Relaxed structures from a DFT study of SiCl3CH3 adsorbed on Si-terminated Mo3Si(110)

They can include metastable forms and reference structures, such as a clean host or a free molecule. Learned potentials proposed many of the starting structures, and made any amorphous part.

A slab (CCl3H3Mo48Si25), relaxed in rev-vdW-DF2 with the first 32 atoms held:
80
Lattice="11.9807 0 0 -3.9936 11.2955 0 0 0 25" pbc="T T F"
Si 5.99 0 6
Si 9.984 1.412 6
Si 1.997 2.824 6
Si 5.99 4.236 6
Si -1.997 5.648 6
Si 1.997 7.06 6
Si 5.99 8.472 6
Si -1.997 9.884 6
Mo 0.499 0.706 6.865
Mo 3.494 0.706 6.865
Mo -0.499 3.53 6.865
Mo 8.486 3.53 6.865
Mo 4.493 6.354 6.865
Mo 7.488 6.354 6.865
Mo 0.499 9.178 6.865
Mo 3.494 9.178 6.865
Mo 7.987 0.706 7.729
Mo 5.99 2.118 7.729
Mo 3.994 3.53 7.729
Mo 1.997 4.942 7.729
Mo 0 6.354 7.729
Mo -1.997 7.766 7.729
Mo 7.987 9.178 7.729
Mo 5.99 10.589 7.729
Mo 1.498 2.118 8.594
Mo 10.483 2.118 8.594
Mo 6.489 4.942 8.594
Mo 9.485 4.942 8.594
Mo 2.496 7.766 8.594
Mo 5.491 7.766 8.594
Mo -1.498 10.589 8.594
Mo 1.498 10.589 8.594
Si 0.01 0.013 9.435
Si 3.985 1.402 9.446
Si 7.996 2.839 9.437
Si -0.008 4.223 9.437
Si 4.004 5.66 9.443
Si 7.978 7.048 9.435
Si 0.01 8.485 9.437
Si 3.984 9.871 9.437
Mo 9.425 0.619 10.317
Mo 6.543 0.793 10.313
Mo 5.427 3.442 10.319
Mo 2.561 3.613 10.315
Mo 1.441 6.269 10.317
Mo -1.437 6.441 10.317
Mo -2.555 9.095 10.319
Mo 6.55 9.262 10.319
Mo 1.999 0.707 11.165
Mo -0.003 2.116 11.156
Mo 9.986 3.532 11.159
Mo 7.991 4.946 11.156
Mo 5.99 6.357 11.162
Mo 3.995 7.769 11.163
Mo 1.997 9.177 11.16
Mo 0 10.591 11.166
Mo 7.543 2.185 12.09
Mo 0.447 4.881 12.101
Mo 3.54 5.006 12.119
Mo 8.439 7.7 12.102
Mo -0.456 7.832 12.105
Mo 4.454 10.524 12.107
Mo 7.535 10.656 12.103
Mo 4.441 2.049 12.155
Si 6.052 0.059 12.675
Si 9.941 1.35 12.688
Si 2.022 2.9 12.667
Si 5.955 4.168 12.663
Si -1.953 5.713 12.689
Si 1.947 6.999 12.684
Si 6.037 8.534 12.692
Si -2.041 9.823 12.692
Cl 4.073 1.673 15.195
H 6.884 3.592 15.37
Cl 3.758 5.007 15.564
Si 4.646 3.315 16.337
C 6.485 3.463 16.388
H 6.918 2.553 16.827
H 6.771 4.331 16.998
Cl 3.871 3.009 18.21

A slab (CCl3H3Mo48Si25), relaxed in rev-vdW-DF2 with the first 32 atoms held:
80
Lattice="11.9807 0 0 -3.9936 11.2955 0 0 0 25" pbc="T T F"
Si 5.99 0 6
Si 9.984 1.412 6
Si 1.997 2.824 6
Si 5.99 4.236 6
Si -1.997 5.648 6
Si 1.997 7.06 6
Si 5.99 8.472 6
Si -1.997 9.884 6
Mo 0.499 0.706 6.865
Mo 3.494 0.706 6.865
Mo -0.499 3.53 6.865
Mo 8.486 3.53 6.865
Mo 4.493 6.354 6.865
Mo 7.488 6.354 6.865
Mo 0.499 9.178 6.865
Mo 3.494 9.178 6.865
Mo 7.987 0.706 7.729
Mo 5.99 2.118 7.729
Mo 3.994 3.53 7.729
Mo 1.997 4.942 7.729
Mo 0 6.354 7.729
Mo -1.997 7.766 7.729
Mo 7.987 9.178 7.729
Mo 5.99 10.589 7.729
Mo 1.498 2.118 8.594
Mo 10.483 2.118 8.594
Mo 6.489 4.942 8.594
Mo 9.485 4.942 8.594
Mo 2.496 7.766 8.594
Mo 5.491 7.766 8.594
Mo -1.498 10.589 8.594
Mo 1.498 10.589 8.594
Si 0.01 0.015 9.436
Si 3.984 1.401 9.438
Si 7.997 2.838 9.436
Si -0.005 4.229 9.446
Si 4.002 5.664 9.437
Si 7.981 7.047 9.437
Si 0.012 8.485 9.438
Si 3.984 9.87 9.436
Mo 9.425 0.622 10.314
Mo 6.55 0.792 10.316
Mo 5.432 3.445 10.317
Mo 2.548 3.619 10.314
Mo 1.434 6.265 10.329
Mo -1.431 6.432 10.315
Mo -2.556 9.093 10.318
Mo 6.55 9.263 10.316
Mo 1.997 0.707 11.159
Mo 0.001 2.123 11.164
Mo 9.988 3.532 11.162
Mo 7.989 4.942 11.159
Mo 5.995 6.357 11.16
Mo 3.996 7.769 11.16
Mo 1.999 9.181 11.16
Mo 0.002 10.595 11.161
Mo 4.456 2.055 12.108
Mo 7.535 2.183 12.102
Mo 3.55 5.017 12.089
Mo 8.44 7.708 12.108
Mo -0.45 7.84 12.091
Mo 4.446 10.523 12.1
Mo 7.532 10.654 12.103
Mo 0.449 4.872 12.176
Si 6.038 0.065 12.689
Si 9.937 1.348 12.677
Si 2.063 2.884 12.671
Si 5.95 4.176 12.687
Si -1.964 5.724 12.675
Si 1.954 7 12.688
Si 6.035 8.537 12.688
Si -2.041 9.825 12.688
H 0.165 1.474 14.803
Cl 0.418 4.843 15.219
Cl 9.45 3.373 15.758
C 0.226 1.681 15.884
H 1.282 1.685 16.188
Si -0.543 3.315 16.263
H -0.303 0.886 16.429
Cl -0.361 3.784 18.25

A slab (CCl3H3Mo48Si25), relaxed in rev-vdW-DF2 with the first 32 atoms held:
80
Lattice="11.9807 0 0 -3.9936 11.2955 0 0 0 25" pbc="T T F"
Si 5.99 0 6
Si 9.984 1.412 6
Si 1.997 2.824 6
Si 5.99 4.236 6
Si -1.997 5.648 6
Si 1.997 7.06 6
Si 5.99 8.472 6
Si -1.997 9.884 6
Mo 0.499 0.706 6.865
Mo 3.494 0.706 6.865
Mo -0.499 3.53 6.865
Mo 8.486 3.53 6.865
Mo 4.493 6.354 6.865
Mo 7.488 6.354 6.865
Mo 0.499 9.178 6.865
Mo 3.494 9.178 6.865
Mo 7.987 0.706 7.729
Mo 5.99 2.118 7.729
Mo 3.994 3.53 7.729
Mo 1.997 4.942 7.729
Mo 0 6.354 7.729
Mo -1.997 7.766 7.729
Mo 7.987 9.178 7.729
Mo 5.99 10.589 7.729
Mo 1.498 2.118 8.594
Mo 10.483 2.118 8.594
Mo 6.489 4.942 8.594
Mo 9.485 4.942 8.594
Mo 2.496 7.766 8.594
Mo 5.491 7.766 8.594
Mo -1.498 10.589 8.594
Mo 1.498 10.589 8.594
Si 0.005 0.007 9.447
Si 3.983 1.397 9.436
Si 7.997 2.834 9.437
Si -0.01 4.222 9.436
Si 4.003 5.661 9.436
Si 7.975 7.047 9.437
Si 0.007 8.484 9.438
Si 3.985 9.868 9.438
Mo 9.433 0.617 10.315
Mo 6.549 0.791 10.318
Mo 5.431 3.444 10.316
Mo 2.556 3.614 10.314
Mo 1.437 6.268 10.316
Mo -1.438 6.438 10.317
Mo -2.563 9.098 10.314
Mo 6.552 9.267 10.329
Mo 1.992 0.703 11.165
Mo -0.001 2.113 11.162
Mo 9.984 3.528 11.159
Mo 7.985 4.936 11.16
Mo 5.988 6.35 11.16
Mo 3.991 7.762 11.16
Mo 1.993 9.174 11.161
Mo 0 10.589 11.16
Mo 4.447 2.055 12.103
Mo 7.527 2.181 12.108
Mo 0.454 4.875 12.102
Mo 3.541 5.008 12.1
Mo 8.434 7.687 12.088
Mo -0.452 7.822 12.108
Mo 4.439 10.518 12.09
Mo 7.537 10.66 12.178
Si 6.031 0.061 12.688
Si 9.923 1.356 12.675
Si 2.041 2.889 12.678
Si 5.943 4.171 12.688
Si -1.953 5.706 12.687
Si 1.951 6.993 12.689
Si 6.031 8.531 12.688
Si -2.032 9.801 12.671
H 2.661 0.767 14.813
Cl 7.546 10.691 15.204
Cl -0.027 2.661 15.766
C 2.478 0.617 15.889
H -1.175 10.905 16.172
Si 0.68 0.8 16.262
H 3.053 1.364 16.456
Cl 0.288 0.458 18.244

A slab (CCl3H3Mo48Si25), relaxed in rev-vdW-DF2 with the first 32 atoms held:
80
Lattice="11.9807 0 0 -3.9936 11.2955 0 0 0 25" pbc="T T F"
Si 5.99 0 6
Si 9.984 1.412 6
Si 1.997 2.824 6
Si 5.99 4.236 6
Si -1.997 5.648 6
Si 1.997 7.06 6
Si 5.99 8.472 6
Si -1.997 9.884 6
Mo 0.499 0.706 6.865
Mo 3.494 0.706 6.865
Mo -0.499 3.53 6.865
Mo 8.486 3.53 6.865
Mo 4.493 6.354 6.865
Mo 7.488 6.354 6.865
Mo 0.499 9.178 6.865
Mo 3.494 9.178 6.865
Mo 7.987 0.706 7.729
Mo 5.99 2.118 7.729
Mo 3.994 3.53 7.729
Mo 1.997 4.942 7.729
Mo 0 6.354 7.729
Mo -1.997 7.766 7.729
Mo 7.987 9.178 7.729
Mo 5.99 10.589 7.729
Mo 1.498 2.118 8.594
Mo 10.483 2.118 8.594
Mo 6.489 4.942 8.594
Mo 9.485 4.942 8.594
Mo 2.496 7.766 8.594
Mo 5.491 7.766 8.594
Mo -1.498 10.589 8.594
Mo 1.498 10.589 8.594
Si 0.006 0.008 9.444
Si 3.984 1.398 9.436
Si 7.997 2.836 9.438
Si -0.01 4.222 9.436
Si 4.004 5.662 9.437
Si 7.975 7.046 9.438
Si 0.008 8.484 9.438
Si 3.985 9.868 9.438
Mo 9.43 0.618 10.315
Mo 6.549 0.79 10.318
Mo 5.431 3.444 10.317
Mo 2.556 3.614 10.313
Mo 1.437 6.268 10.317
Mo -1.438 6.438 10.318
Mo -2.56 9.097 10.315
Mo 6.552 9.266 10.328
Mo 1.994 0.705 11.161
Mo 0 2.115 11.161
Mo 9.984 3.529 11.16
Mo 7.986 4.938 11.161
Mo 5.989 6.351 11.162
Mo 3.992 7.764 11.162
Mo 1.993 9.175 11.161
Mo -0.001 10.589 11.16
Mo 4.445 2.053 12.104
Mo 7.528 2.182 12.108
Mo 0.454 4.875 12.104
Mo 3.539 5.005 12.102
Mo 8.438 7.693 12.094
Mo -0.452 7.825 12.108
Mo 4.441 10.519 12.094
Mo 7.536 10.657 12.158
Si 6.032 0.061 12.688
Si 9.926 1.355 12.676
Si 2.041 2.886 12.677
Si 5.943 4.171 12.689
Si -1.953 5.707 12.688
Si 1.951 6.993 12.689
Si 6.033 8.532 12.69
Si -2.031 9.81 12.676
Cl 7.593 10.732 15.328
Cl 2.617 0.81 15.778
Cl -0.119 2.733 15.777
Si 0.648 0.917 16.339
C 0.465 0.657 18.16
H 11.385 0.704 18.443
H -3.125 10.971 18.443
H 1.015 1.439 18.703

A slab (CCl3H3Mo48Si25), relaxed in rev-vdW-DF2 with the first 32 atoms held:
80
Lattice="11.9807 0 0 -3.9936 11.2955 0 0 0 25" pbc="T T F"
Si 5.99 0 6
Si 9.984 1.412 6
Si 1.997 2.824 6
Si 5.99 4.236 6
Si -1.997 5.648 6
Si 1.997 7.06 6
Si 5.99 8.472 6
Si -1.997 9.884 6
Mo 0.499 0.706 6.865
Mo 3.494 0.706 6.865
Mo -0.499 3.53 6.865
Mo 8.486 3.53 6.865
Mo 4.493 6.354 6.865
Mo 7.488 6.354 6.865
Mo 0.499 9.178 6.865
Mo 3.494 9.178 6.865
Mo 7.987 0.706 7.729
Mo 5.99 2.118 7.729
Mo 3.994 3.53 7.729
Mo 1.997 4.942 7.729
Mo 0 6.354 7.729
Mo -1.997 7.766 7.729
Mo 7.987 9.178 7.729
Mo 5.99 10.589 7.729
Mo 1.498 2.118 8.594
Mo 10.483 2.118 8.594
Mo 6.489 4.942 8.594
Mo 9.485 4.942 8.594
Mo 2.496 7.766 8.594
Mo 5.491 7.766 8.594
Mo -1.498 10.589 8.594
Mo 1.498 10.589 8.594
Si 0.01 0.014 9.436
Si 3.982 1.399 9.438
Si 7.994 2.837 9.438
Si -0.008 4.22 9.437
Si 3.998 5.655 9.446
Si 7.977 7.046 9.436
Si 0.01 8.483 9.438
Si 3.983 9.869 9.436
Mo 9.424 0.621 10.316
Mo 6.55 0.79 10.318
Mo 5.425 3.451 10.315
Mo 2.559 3.619 10.329
Mo 1.445 6.264 10.314
Mo -1.438 6.438 10.317
Mo -2.557 9.092 10.316
Mo 6.549 9.262 10.314
Mo 1.995 0.703 11.161
Mo -0.002 2.115 11.16
Mo 9.979 3.526 11.16
Mo 7.986 4.941 11.159
Mo 5.987 6.352 11.162
Mo 3.993 7.761 11.164
Mo 1.997 9.177 11.159
Mo -0.002 10.585 11.161
Mo 4.443 2.044 12.091
Mo 7.534 2.176 12.108
Mo 0.443 4.866 12.089
Mo 8.439 7.701 12.102
Mo -0.462 7.829 12.108
Mo 4.449 10.525 12.104
Mo 7.535 10.656 12.1
Mo 3.545 5.012 12.175
Si 6.034 0.059 12.688
Si 9.939 1.347 12.688
Si 2.039 2.884 12.689
Si 5.957 4.16 12.676
Si -1.957 5.708 12.687
Si 1.93 6.999 12.67
Si 6.036 8.536 12.678
Si -2.044 9.818 12.689
H 3.78 8.429 14.797
Cl 3.578 5.05 15.223
Cl 6.493 6.578 15.779
C 3.707 8.22 15.876
H 2.646 8.197 16.164
Si 4.5 6.601 16.267
H 4.212 9.025 16.429
Cl 4.31 6.138 18.255
